Relaxed crystal structures

InI (P4/nmm), relaxed in r2SCAN+rVV10:
{"group": "P4/nmm", "origin": 2, "cell": {"a": 5.889, "c": 4.209}, "sites": [["In", "2c", 0.25, 0.25, 0.4257], ["I", "2a", 0.75, 0.25, 0]]}

InCl (P4/nmm), relaxed in r2SCAN:
{"group": "P4/nmm", "origin": 2, "cell": {"a": 5.055, "c": 4.729}, "sites": [["In", "2c", 0.25, 0.25, 0.3261], ["Cl", "2a", 0.75, 0.25, 0]]}
